Relaxed structures from a DFT study of these cases:
- an O vacancy with added NH near the interface of amorphous Al2O3 on bixbyite In2O3(001)
- an O vacancy near the interface of amorphous Al2O3 on bixbyite In2O3(001)

They can include metastable forms and reference structures, such as a clean host or a free molecule. Learned potentials proposed many of the starting structures, and made any amorphous part.

A periodic cell (Al44HIn48NO137, charge +2), relaxed in HSE06:
231
Lattice="10.1571 0 0 0 10.1571 0 0 0 26.5713" pbc="T T T"
O 6.485 4.024 0.152
O 1.969 4.509 0.277
O 3.887 9.492 0.349
In 2.693 7.791 0.961
In 7.884 2.702 1.119
In 0.1 4.961 1.087
In 0.224 9.851 1.08
In 5.303 0.576 1.245
In 2.724 2.795 1.245
In 7.627 7.768 1.154
In 5.366 5.439 1.266
O 9.319 1.252 2.094
O 1.208 6.442 2.132
O 6.325 9.101 2.127
O 4.21 4.046 2.233
O 4.018 6.796 2.326
O 1.725 9.174 2.409
O 3.675 1.343 2.542
O 8.754 4.139 2.477
O 6.806 6.35 2.521
O 9.087 8.677 2.473
O 6.51 1.737 2.621
O 1.383 3.636 2.684
In 7.83 0.132 3.315
In 2.664 5.248 3.299
In 0.488 7.761 3.635
In 4.924 2.679 3.749
In 9.987 2.676 3.668
In 5.527 7.766 3.651
In 2.674 0.155 3.976
In 7.797 5.223 4.044
O 4.014 8.726 4.742
O 1.353 1.692 4.818
O 6.448 3.679 4.815
O 9.115 6.803 4.787
O 6.796 9.193 4.842
O 8.752 1.27 4.859
O 3.662 4.134 4.898
O 1.736 6.352 4.862
O 9.206 4.027 5.247
O 6.325 6.437 5.22
O 1.261 9.105 5.195
O 4.107 1.333 5.266
In 0.159 0.489 6.192
In 2.688 2.696 6.191
In 7.782 2.69 6.2
In 5.223 4.895 6.205
In 0.163 5.578 6.181
In 2.677 7.771 6.179
In 7.757 7.775 6.172
In 5.234 9.96 6.175
O 9.182 9.117 7.148
O 6.343 1.351 7.169
O 1.264 4.036 7.181
O 4.1 6.43 7.167
O 6.792 4.108 7.54
O 8.732 6.355 7.529
O 3.654 9.192 7.521
O 1.717 1.278 7.564
O 9.112 1.717 7.626
O 1.34 6.801 7.611
O 6.419 8.744 7.604
O 4.021 3.654 7.652
In 7.755 0.16 8.355
In 2.676 5.226 8.364
In 0.495 2.698 8.716
In 5.564 2.682 8.72
In 4.87 7.78 8.691
In 9.948 7.778 8.688
In 7.769 5.233 9.04
In 2.692 0.154 9.056
O 9.113 3.664 9.846
O 6.403 6.8 9.814
O 1.324 8.749 9.816
O 6.789 1.256 9.937
O 4.025 1.71 9.906
O 3.625 6.352 9.903
O 8.716 9.21 9.9
O 1.711 4.133 9.957
O 1.258 1.36 10.321
O 6.355 4.039 10.267
O 9.193 6.445 10.297
O 4.103 9.121 10.295
In 7.759 2.707 11.222
In 0.142 4.899 11.232
In 5.209 5.553 11.188
In 2.661 7.766 11.192
In 7.722 7.785 11.198
In 0.119 9.993 11.209
In 5.21 0.505 11.277
In 2.677 2.677 11.277
O 4.124 4 12.169
O 9.199 1.391 12.338
O 6.298 9.116 12.278
O 1.194 6.408 12.404
O 1.687 9.139 12.516
O 8.717 4.16 12.573
O 6.782 6.348 12.553
O 3.985 6.789 12.592
O 9.061 8.794 12.584
O 6.442 1.788 12.658
O 1.353 3.643 12.708
O 3.65 1.264 12.787
In 7.733 0.141 13.361
In 2.704 5.254 13.377
In 4.881 2.736 13.813
In 9.915 2.832 13.778
In 5.531 7.614 13.761
In 0.362 7.822 13.752
In 7.854 5.323 14.1
In 2.705 10.037 14.083
O 3.752 4.241 14.819
O 8.894 7.024 14.812
N 4.195 8.844 14.973
O 6.951 9.036 15.021
O 6.65 3.571 15.05
O 0.956 9.282 15.135
O 8.663 1.166 15.172
O 0.956 1.697 15.226
O 5.67 1.251 15.278
O 9.269 4.16 15.291
O 6.168 6.153 15.259
O 2.282 6.429 15.398
H 3.657 8.123 15.448
O 2.406 1.574 15.5
Al 7.192 2.029 15.752
Al 5.513 9.775 15.838
Al 8.032 8.02 15.985
Al 10.066 0.213 16.102
Al 6.079 4.74 16.28
Al 3.078 4.933 16.315
O 1.485 4.059 16.472
Al 10 4.759 16.759
Al 1.621 2.364 16.931
O 9.151 9.052 16.922
Al 1.669 7.019 16.956
O 4.648 4.101 17.128
O 0 6.463 17.231
O 7.538 4.822 17.413
O 7.114 7.557 17.401
O 7.249 2.041 17.511
O 0.567 1.089 17.588
O 5.648 9.805 17.554
O 2.851 5.984 17.802
O 1.442 8.433 18.011
O 9.745 3.846 18.349
Al 9.816 8.171 18.401
O 2.435 2.833 18.469
Al 7.975 3.342 18.505
Al 7.622 6.263 18.459
Al 4.191 3.238 18.602
Al 5.88 8.256 18.644
Al 6.467 0.806 18.704
O 4.143 7.988 18.972
Al 0.735 0.714 19.344
O 4.947 1.766 19.321
O 6.21 6.572 19.408
Al 2.599 8.705 19.358
Al 1.078 3.633 19.454
Al 3.397 6.22 19.519
O 8.909 6.963 19.492
O 6.788 9.435 19.646
O 9.716 9.552 19.623
O 2.437 0.26 19.742
O 6.883 3.927 19.724
O 4.285 4.554 19.73
O 7.706 1.517 19.943
O 0.323 2.208 20.23
O 1.87 4.904 20.318
O 2.124 7.337 20.336
Al 5.959 5.335 20.655
Al 8.218 9.857 20.69
Al 3.954 1.013 20.789
Al 6.533 2.597 20.95
O 4.326 6.301 21.235
Al 8.594 6.809 21.311
O 3.123 2.475 21.524
Al 3.735 4.218 21.49
O 5.576 1.25 21.719
Al 9.335 2.299 21.663
O 7.342 5.687 21.744
Al 1.683 6.183 21.703
O 5.487 3.958 21.831
O 7.906 8.396 21.815
O 3.746 9.528 21.772
O 9.172 0.561 22.019
O 10.074 6.139 22.042
O 7.809 2.976 22.107
Al 4.012 7.753 22.233
O 0.199 3.435 22.549
O 2.551 4.68 22.731
O 1.49 0.993 22.932
Al 1.867 2.873 22.865
O 2.429 7.372 22.889
Al 6.969 4.247 23.131
Al 2.938 0.028 23.208
Al 0.016 0.087 23.419
Al 6.958 8.326 23.372
Al 5.746 1.21 23.485
Al 9.98 4.988 23.452
O 5.244 7.773 23.504
O 0.132 8.588 23.96
O 6.922 10.055 23.983
O 4.118 0.957 24.107
O 6.187 2.753 24.169
O 8.45 4.697 24.193
O 6.149 5.425 24.174
O 7.977 7.409 24.445
O 1.696 3.151 24.628
O 0.902 5.884 24.576
Al 1.783 7.728 24.575
O 2.514 9.383 24.659
O 9.509 1.083 24.778
Al 4.855 6.369 24.92
Al 2.362 4.882 25.18
O 4.142 4.605 25.324
Al 7.508 5.84 25.276
Al 7.946 0.379 25.387
Al 9.471 7.809 25.415
O 3.164 6.83 25.47
Al 0.492 2.268 25.598
Al 5.292 3.278 25.597
Al 3.243 0.497 25.762
O 6.052 6.739 26.302
O 0.907 8.097 26.325
O 8.637 9.181 26.321
O 4.233 2.017 26.433
O 1.605 1.181 26.545
O 6.952 1.195 26.517
O 8.816 6.373 26.548
O 9.6 3.24 26.564
